Relaxed structures: amorphous Ge38In16Te34Se12

A learned potential made each cell by melting and quenching, and DFT then relaxed it at 0 K.

A cell of the glass, with its volume free (38 Ge, 16 In, 12 Se and 34 Te atoms), relaxed in r2SCAN+rVV10:
100
Lattice="14.334 0 0 0 14.334 0 0 0 14.334" pbc="T T T"
In 9.76 2.682 0.105
Ge 10.534 14.251 0.479
Se 8.994 9.67 0.666
Ge 11.428 9.976 0.946
Ge 14.277 12.308 0.925
Te 2.485 5.358 1.045
Ge 3.913 12.829 1.418
Ge 9.367 7.374 1.627
Ge 11.9 12.374 1.562
Ge 3.391 7.758 1.67
Te 8.292 13.728 1.842
In 13.555 2.042 2.197
Ge 5.738 3.3 2.318
Te 8.31 3.714 2.628
Te 11.74 8.006 2.708
Ge 1.717 12.292 2.657
Se 13.491 4.595 2.791
In 8.038 11.129 2.803
Te 1.031 8.505 2.891
Se 5.174 1.052 3.058
Te 5.22 10.924 3.197
Ge 5.228 8.254 3.31
Te 1.024 0.434 3.631
Ge 1.891 4.353 3.554
Te 11.079 1.466 3.677
In 7.761 7.452 3.715
Te 12.357 11.905 4.105
Te 4.795 4.857 4.163
In 7.888 1.086 4.487
Ge 1.072 10.702 4.575
Ge 3.38 1.708 4.678
Ge 1.771 6.634 4.729
In 12.077 3.843 4.86
Se 8.581 9.729 4.902
Ge 3.889 7.798 5.371
In 11.306 9.339 5.539
Ge 11.688 14.004 5.547
Ge 7.98 5.727 5.698
Te 10.644 6.071 5.845
Te 3.44 13.491 5.853
Ge 6.852 3.466 6.016
Se 3.141 9.975 6.07
Se 9.551 13.151 6.207
Ge 6.124 13.595 6.28
Se 0.266 6.969 6.634
Ge 13.477 0.398 7.208
Te 13.44 3.148 7.241
Te 13.958 11.306 7.266
Ge 4.997 6.789 7.415
Te 9.179 2.675 7.463
Te 2.961 3.361 7.577
Te 6.682 11.302 7.598
Ge 5.364 4.37 7.833
Te 7.531 7.415 7.791
In 1.454 9.134 8.023
In 1.62 13.499 8.053
In 11.054 4.631 8.395
In 1.599 5.541 8.55
Te 5.562 0.679 8.563
Ge 9.25 12.745 8.631
Te 10.331 9.695 8.657
Te 11.716 0.114 9.239
Ge 8.165 0.83 9.239
Se 3.043 11.505 9.388
Te 3.478 7.564 9.46
Ge 12.615 10.604 9.482
Ge 5.522 12.435 9.702
Te 13.808 8.342 10.118
Te 1.321 1.101 10.195
Ge 6.092 4.39 10.249
Se 0.225 4.803 10.667
Ge 7.87 2.668 10.941
Ge 12.512 12.618 10.934
In 11.783 5.498 10.972
In 6.989 6.748 11.015
Se 6.694 9.394 11.169
Ge 3.729 0.658 11.485
Te 10.474 2.867 11.481
In 9.608 9.67 11.52
Te 3.876 4 11.573
Ge 2.836 12.551 11.572
Ge 0.472 13.306 11.616
In 7.487 13.429 11.557
Se 9.544 6.882 11.871
Ge 0.892 6.736 12.105
Te 10.305 12.536 12.567
Ge 12.204 9.141 13.039
Te 7.076 1.672 13.28
Te 0.217 10.451 13.392
Te 12.9 6.49 13.526
Te 3.632 8.673 13.515
Ge 6.374 9.263 13.645
Ge 3.549 11.385 13.647
Te 6.163 12.054 13.772
Ge 0.435 14.287 13.843
Se 13.269 1.789 13.979
Te 2.883 0.896 14.099
In 5.052 3.847 14.122
Ge 9.248 5.641 14.09
Te 6.62 6.263 14.065

A cell of the glass, with its volume free (38 Ge, 16 In, 12 Se and 34 Te atoms), relaxed in r2SCAN+rVV10:
100
Lattice="14.2828 0 0 0 14.2828 0 0 0 14.2828" pbc="T T T"
Ge 1 5.257 0.105
Ge 13.084 6.411 0.143
In 0.847 2.439 0.162
Se 6.672 5.028 0.192
Se 1.089 13.924 0.159
Te 3.695 2.785 0.282
Te 6.79 9.064 0.735
Se 10.217 4.205 0.941
Ge 11.801 12.373 1.021
Ge 4.689 0.367 1.102
Ge 8.676 6.088 1.501
Se 3.335 7.855 1.578
Ge 5.696 11.383 1.743
In 10.23 8.568 1.983
Te 6.759 1.499 2.171
Ge 2.247 5.838 2.203
Ge 0.896 10.495 2.233
Ge 5.842 5.218 2.502
Ge 1.236 13.097 2.486
Se 12.671 10.666 2.572
Ge 3.764 3.881 2.722
Ge 5.473 7.713 2.747
Te 8.034 12.339 2.708
Te 12.765 6.846 2.751
Te 14.217 2.692 2.891
Ge 3.261 0.076 3.163
In 11.727 4.088 3.228
Ge 11.291 13.577 3.154
Ge 13.63 0.128 3.429
Te 10.16 1.57 3.911
Ge 9.274 10.35 4.014
Te 7.96 4.905 4.05
In 5.249 10.236 4.15
Ge 0.876 6.747 4.237
Ge 2.735 2.318 4.436
Te 1.1 9.412 4.87
Ge 11.26 11.702 4.883
Ge 7.401 1.687 5.097
Te 4.106 12.832 5.13
In 7.17 13.247 5.464
Te 3.595 6.304 5.721
Ge 3.623 8.988 5.938
Te 13.782 0.352 5.994
Te 7.487 10.272 6.046
Te 11.936 4.406 6.104
Te 4.848 2.047 6.17
Ge 13.644 6.441 6.298
Te 11.87 8.433 6.291
In 6.901 6.965 6.353
Ge 11.339 1.376 6.521
Te 9.949 13.118 6.957
In 13.017 11.825 7.226
Ge 6.159 4.158 7.356
Te 1.061 3.327 7.498
Te 8.291 2.475 7.713
Te 2.159 13.022 8.127
In 2.883 5.396 8.435
In 3.002 1.498 8.538
Ge 0.597 6.864 8.515
Ge 3.726 9.536 8.549
Te 5.978 13.302 8.552
Se 9.141 6.453 8.725
Ge 11.077 7.878 8.716
Ge 8.437 11.855 8.908
In 11.063 3.983 9.07
Te 1.067 9.531 9.055
Te 12.495 0.763 9.385
Se 4.636 7.419 9.417
Te 4.849 3.712 9.672
Te 10.968 10.261 9.738
Ge 4.848 11.408 10.01
In 7.602 1.071 10.111
Ge 13.925 2.981 10.106
Te 12.85 6.551 10.178
In 0.481 13.604 10.246
Se 9.349 13.435 10.694
Ge 7.996 6.096 11.012
Te 6.945 10.119 11.115
Te 1.814 1.659 11.269
Te 9.06 3.542 11.463
Ge 4.927 6.501 11.802
Se 13.831 11.751 11.828
Ge 3.469 12.678 11.754
In 1.317 8.888 11.864
Te 2.133 6.15 12.115
Se 5.948 1.446 12.171
Ge 11.345 0.631 12.34
In 11.043 9.217 12.295
Se 9.372 7.239 12.85
Ge 5.292 8.879 12.791
Te 12.769 2.785 12.953
In 8.053 12.947 13.027
Ge 11.161 5.183 13.089
Ge 5.428 13.525 13.209
Te 3.197 10.494 13.322
Ge 13.14 13.367 13.454
Te 13.482 8.94 13.754
In 7.801 2.536 13.944
Te 9.82 10.963 14.19
Se 9.592 0.54 14.25

A cell of the glass, with its volume free (38 Ge, 16 In, 12 Se and 34 Te atoms), relaxed in r2SCAN+rVV10:
100
Lattice="14.3883 0 0 0 14.3883 0 0 0 14.3883" pbc="T T T"
Te 9.714 6.901 0.081
In 14.144 13.461 0.112
Te 0.188 4.839 0.405
Se 12.608 11.38 0.367
Te 4.005 3.794 0.526
In 2.972 6.654 0.562
In 4.729 11.422 0.639
Te 5.684 7.974 0.761
Te 10.69 2.402 1.161
Ge 1.631 2.58 1.253
Te 13.04 7.992 1.282
Ge 6.028 2.111 1.705
Ge 7.55 4.224 1.66
Ge 10.062 4.946 2.05
Ge 12.72 5.561 2.315
Te 9.924 13.207 2.545
Te 14.09 0.321 2.637
Ge 12.035 11.589 2.703
Te 3.617 14 2.662
In 9.052 8.266 2.763
Ge 11.54 9.205 3.044
Te 6.795 11.21 3.061
Ge 6.443 7.885 3.338
Se 1.041 10.891 3.345
Ge 6.246 13.946 3.263
Ge 11.46 1.076 3.437
Se 6.439 5.382 3.488
Te 2.536 7.317 3.517
Ge 3.703 4.813 3.658
Te 1.268 3.434 3.79
Ge 4.643 9.846 4.011
Ge 3.04 11.886 4.226
Ge 13.84 12.488 4.166
In 14.318 6.406 4.313
Te 10.21 6.087 4.611
Te 8.401 2.016 4.861
Ge 1.968 1.157 5.055
Se 12.621 8.514 5.082
In 8.938 12.566 5.238
In 11.934 3.371 5.258
In 8.007 4.68 5.615
Te 8.76 9.813 6.035
Te 6.33 13.638 6.057
Ge 4.241 5.116 6.237
Se 4.84 9.377 6.492
Ge 12.626 10.562 6.548
Se 2.263 12.7 6.487
Te 14.012 1.326 6.603
Se 13.763 5.187 6.719
Ge 14.082 12.942 6.731
Te 3.77 2.447 6.806
Se 10.788 13.715 6.754
Ge 9.335 1.179 7.204
Se 6.335 5.589 7.329
In 2.475 10.128 7.502
In 6.584 11.155 7.548
In 1.241 3.505 7.697
Se 10.483 3.232 7.779
Ge 10.655 9.719 7.898
Te 2.782 6.269 8.136
Ge 14.324 9.597 8.104
In 13.448 7.137 8.59
Te 10.619 7.175 8.584
In 4.101 14.184 8.778
Ge 7.948 0.465 9.188
Ge 6.015 2.123 9.378
Ge 7.898 12.366 9.63
Ge 11.931 2.461 9.723
Se 1.329 14.203 9.773
Ge 9.904 10.874 9.948
Te 3.841 11.166 9.881
Ge 3.69 4.432 10.012
Te 7.729 4.091 10.223
Te 6.975 8.562 10.38
Ge 14.039 10.477 10.439
Te 1.158 3.444 10.502
Te 12.052 12.287 10.55
Ge 1.529 12.074 10.874
Te 9.902 0.909 10.961
Ge 2.312 8.06 11.055
Te 14.362 6.624 11.278
Te 11.327 4.586 11.417
Te 4.758 1.242 11.635
In 6.427 6.117 11.72
Ge 9.432 9.056 11.663
Ge 6.776 12.085 11.841
Ge 1.834 1.094 11.89
Se 3.753 6.096 11.935
Ge 5.288 10.045 11.995
Ge 9.034 3.099 12.397
Te 13.323 0.824 12.471
Ge 13.576 8.935 12.481
Te 2.223 12.694 13.338
Ge 5.673 13.757 13.347
Te 8.414 10.817 13.508
In 12.585 3.26 13.563
Te 1.786 9.027 13.565
In 10.443 13.192 13.586
Te 7.615 0.917 14.267
Ge 7.228 5.973 14.264

A cell of the glass, with its volume free (38 Ge, 16 In, 12 Se and 34 Te atoms), relaxed in r2SCAN+rVV10:
100
Lattice="14.3331 0 0 0 14.3331 0 0 0 14.3331" pbc="T T T"
In 12.324 11.619 0
Te 4.965 5.75 0.155
Te 10.634 3.921 0.656
Ge 7.847 8.132 0.706
Ge 8.396 12.577 0.66
Te 3.088 1.574 0.849
Te 3.236 12.012 0.852
In 0.267 1.077 1.307
Ge 11.877 8.021 1.269
Te 9.837 9.64 1.607
Se 7.381 2.963 1.715
Te 1.901 7.933 1.726
Te 10.036 0.202 1.919
In 0.174 5.459 1.891
In 5.274 10.399 1.994
Ge 2.944 4.043 2.124
Ge 6.474 6.56 2.164
Ge 1.073 11.093 2.334
Ge 6.126 0.205 2.586
In 11.834 12.477 2.607
Ge 3.623 13.982 2.699
Ge 13.84 8.958 2.82
Ge 12.066 6.061 2.955
Te 7.224 12.067 3.138
Se 0.012 13.407 3.086
Ge 6.845 4.466 3.482
Te 0.761 3.081 3.682
Te 9.31 6.889 3.932
Te 5.341 8.269 3.909
Ge 8.614 1.268 4.017
Se 4.474 4.043 4.159
Se 10.412 3.103 4.34
Ge 2.621 7.753 4.331
Te 11.567 10.564 4.699
Te 2.3 10.532 4.753
In 1.908 0.484 4.865
Te 13.559 7.182 4.856
Ge 8.683 4.673 5.365
Ge 4.487 1.689 5.604
Se 9.763 14.072 5.787
In 1.46 5.218 5.89
In 9.763 8.467 6.188
Te 5.034 12.917 6.16
Ge 0.905 12.481 6.28
Te 13.328 0.824 6.387
Ge 10.706 2.013 6.701
Ge 13.131 11.187 6.715
Se 8.11 10.554 6.753
Se 12.376 4.779 7.066
In 7.464 13.909 7.069
Te 6.951 2.423 7.171
Ge 5.543 5.472 7.584
Te 3.789 7.882 7.616
Se 7.824 6.736 7.695
In 11.795 7.319 7.718
Te 2.969 2.65 7.768
In 6.369 8.974 7.933
Te 14.141 9.015 7.876
Ge 0.373 1.896 8.287
Te 11.297 12.251 8.39
Ge 1.938 12.586 8.595
Ge 4.424 12.829 8.818
Ge 13.529 3.961 8.951
Ge 9.022 10.77 9.166
Ge 4.366 0.976 9.387
Te 1.281 5.471 9.414
In 9.984 0.947 9.499
Te 7.761 13.16 9.781
Ge 0.909 0.098 9.891
Ge 6.501 2.252 9.891
Te 9.567 4.153 10.018
Te 5.69 4.881 10.22
Ge 8.364 6.699 10.308
Te 11.036 7.896 10.413
In 3.613 8.72 10.353
Ge 13.734 9.575 10.514
Te 6.363 9.34 10.713
Te 1.815 10.95 10.736
Ge 12.275 11.798 10.788
Ge 12.019 3.91 10.882
Ge 0.296 7.249 11.12
Ge 13.387 13.981 11.445
Te 2.793 0.934 11.494
In 5.22 12.241 11.765
In 3.096 4.299 11.958
Ge 12.562 6.086 12.004
Ge 12.101 1.711 12.152
Se 2.407 7.397 12.294
Te 10.272 11.482 12.366
Te 9.7 0.854 12.524
In 8.426 3.486 12.745
Se 8.747 6.698 13.267
Te 0.243 4.427 13.519
Se 14.329 13.336 13.561
Te 13.558 9.15 13.739
Ge 5.935 3.249 14.01
Ge 11.032 6.323 13.965
Se 6.269 9.614 14.05
Te 6.403 14.214 14.175
Ge 12.869 2.608 14.312

A cell of the glass, with its volume free (38 Ge, 16 In, 12 Se and 34 Te atoms), relaxed in r2SCAN+rVV10:
100
Lattice="14.3342 0 0 0 14.3342 0 0 0 14.3342" pbc="T T T"
Ge 12.737 2.523 0.304
Te 9.316 0.12 0.471
Ge 4.128 4.195 0.68
Te 6.859 9.038 0.651
Ge 6.02 11.568 0.716
Te 0.881 1.679 0.836
In 8.059 2.65 1.016
In 11.525 4.917 1.004
Se 5.979 5.727 1.112
In 1.333 11.873 1.101
Ge 4.507 7.867 1.268
Te 5.308 1.89 1.473
Ge 1.071 7.001 1.732
Ge 11.258 1.339 1.926
Ge 1.984 4.658 2.148
Ge 7.773 13.117 2.293
Se 9.475 11.239 2.495
Te 3.947 11.407 2.477
Ge 11.905 8.861 2.613
Se 10.002 3.373 2.717
Ge 0.647 14.121 2.707
Te 13.096 6.35 2.967
Te 14.196 10.413 3.218
Ge 7.387 9.761 3.296
Te 8.832 7.484 3.617
Ge 1.714 8.558 3.624
Ge 12.454 14.158 3.573
In 0.004 3.042 3.754
Se 3.529 5.112 4.004
In 6.246 6.03 3.982
Ge 4.195 9.177 3.977
In 4.426 2.581 4.152
Ge 10.528 12.565 4.332
Te 8.797 0.281 4.529
Te 2.198 0.963 4.714
Te 6.863 3.44 5.318
Te 12.509 1.124 5.917
Te 10.68 5.43 5.962
Te 0.727 7.725 5.997
Ge 6.625 13.689 6.028
Te 11.579 9.335 6.184
Te 3.69 10.889 6.205
Te 7.457 11.01 6.159
Ge 9.373 7.739 6.325
Te 0.633 4.126 6.64
Te 5.714 7.318 6.582
Ge 10.235 11.637 6.663
Se 0.311 12.432 6.709
Ge 2.842 5.961 6.78
In 9.793 2.453 7.177
Ge 12.349 13.096 7.238
Ge 5.398 4.726 7.332
Ge 3.771 14.189 7.383
In 1.307 10.024 7.653
In 12.693 5.418 7.852
Ge 1.275 0.026 8.006
Se 7.853 14.209 8.163
Ge 4.745 10.193 8.575
Ge 7.719 7.78 8.733
Ge 7.277 10.319 8.706
Te 3.837 2.147 8.946
In 0.265 2.526 8.999
Te 7.517 4.418 9.09
In 10.423 10.192 9.081
Se 12.023 3.326 9.409
In 6.594 1.742 9.48
Te 3.327 6.53 9.565
Te 4.023 12.601 9.627
Ge 12.738 13.203 9.718
Ge 2.812 9.148 9.811
Te 13.714 7.052 9.934
Te 10.155 7.555 10.148
Ge 8.404 12.231 10.055
Ge 1.133 5.048 10.183
Se 12.789 10.808 10.269
Se 0.739 13.486 10.361
Te 10.997 0.107 11.212
Ge 6.164 12.629 11.194
Te 6.36 7.89 11.302
Ge 0.761 1.536 11.472
In 12.322 4.955 11.619
In 6.447 5.104 11.735
In 3.476 1.421 11.807
Te 6.369 0.763 12.152
Ge 3.14 9.71 12.289
Ge 8.848 8.187 12.503
Se 4.107 4.088 12.56
Te 8.989 10.994 12.588
Ge 12.992 0.91 12.765
Te 8.702 3.738 12.79
Te 0.632 4.438 12.753
In 11.807 10.976 12.795
Ge 4.727 11.577 12.961
Ge 10.328 5.941 13.166
Se 3.456 7.527 13.337
Se 0.98 10.226 13.272
Ge 0.575 7.702 13.603
Te 3.11 13.484 13.701
Te 12.134 8.499 14.179
Te 12.986 13.053 14.33

A cell of the glass, with its volume free (38 Ge, 16 In, 12 Se and 34 Te atoms), relaxed in r2SCAN+rVV10:
100
Lattice="14.304 0 0 0 14.304 0 0 0 14.304" pbc="T T T"
In 14.034 11.875 0.023
Te 5.651 3.69 0.201
In 7.723 9.332 0.393
Ge 3.214 8.42 0.62
Te 4.852 10.449 0.991
In 7.199 0.008 1.056
Ge 8.031 4.98 1.256
Ge 3.827 6.23 1.806
Te 1.05 9.718 1.754
Ge 0.073 6.101 1.917
Ge 13.139 8.29 1.886
Te 11.143 1.402 1.952
Ge 10.724 11.774 2.121
Ge 13.131 3.97 2.194
Ge 0.116 1.743 2.306
Ge 14.169 13.381 2.432
Te 2.712 2.728 2.463
Te 6.507 6.864 2.523
Ge 9.404 13.838 2.634
Te 9.148 9.963 3.241
Te 5.859 13.114 3.359
Te 2.224 12.754 3.509
Te 10.045 6.136 3.644
Te 7.344 2.91 3.702
Te 1.857 6.665 3.808
Te 12.646 11.801 3.951
In 11.712 8.57 4.237
In 3.8 0.771 4.324
Ge 11.815 4.333 4.273
Te 4.769 9.22 4.649
In 9.959 2.519 4.834
Ge 7.213 5.445 4.822
In 2.019 4.129 5.116
Se 9.717 14.195 5.077
Ge 7.214 9.816 5.367
Se 1.242 1.659 5.599
Ge 5.764 2.056 5.885
In 7.082 13.886 5.888
Te 4.667 4.679 5.999
Te 13.589 5.448 6.028
In 1.373 12.12 6.107
Se 1.087 9.476 6.214
In 10.561 11.633 6.493
Se 8.942 4.105 6.999
Se 3.879 12.243 7.021
Te 7.942 7.806 7.111
Se 7.439 11.509 7.078
Te 11.647 8.609 7.212
In 3.679 9.583 7.223
Te 13.602 13.162 7.664
Te 12.134 2.093 7.752
Ge 7.037 2.937 7.903
Ge 12.153 4.711 8.145
In 0.782 1.572 8.245
Ge 14.067 9.178 8.242
Te 3.934 1.118 8.349
Te 2.387 6.205 8.267
Ge 5.761 8.358 8.573
Ge 9.874 5.669 8.754
Te 8 0.728 8.969
In 9.264 9.309 9.31
Ge 1.353 3.998 9.352
Ge 4.106 12.933 9.388
Ge 4.821 6.218 9.54
Ge 13.873 11.331 9.547
Te 10.022 12.084 9.627
In 10.412 1.714 9.944
Ge 6.114 4.104 9.881
Ge 0.871 7.716 10.051
Te 2.967 9.591 10.088
Te 13.522 5.073 10.365
Ge 1.851 12.021 10.388
In 6.782 12.295 10.528
Ge 4.681 2.231 10.61
Se 10.084 4.213 10.83
Te 11.507 8.366 10.795
Te 6.834 9.151 10.833
Se 0.995 0.955 10.906
Ge 11.928 11.044 11.147
Ge 2.45 2.92 11.332
Ge 6 0.488 11.815
Ge 7.801 4.105 11.771
Se 3.856 6.155 11.788
Te 11.416 0.568 12.308
Ge 13.544 2.428 12.408
Ge 2.012 7.844 12.74
Se 2.014 11.738 12.827
Ge 4.599 11.9 12.997
Te 8.06 6.454 13.11
Ge 7.418 2.035 13.283
Te 8.149 12.106 13.628
Ge 5.424 6.332 13.769
Ge 11.345 11.348 13.824
Se 4.583 0.056 13.881
In 2.783 2.24 13.906
Ge 10.13 2.407 14.02
Te 1.354 5.461 14.033
Te 11.608 8.617 14.078
Se 0.353 1.022 14.248
Te 11.856 4.483 14.212
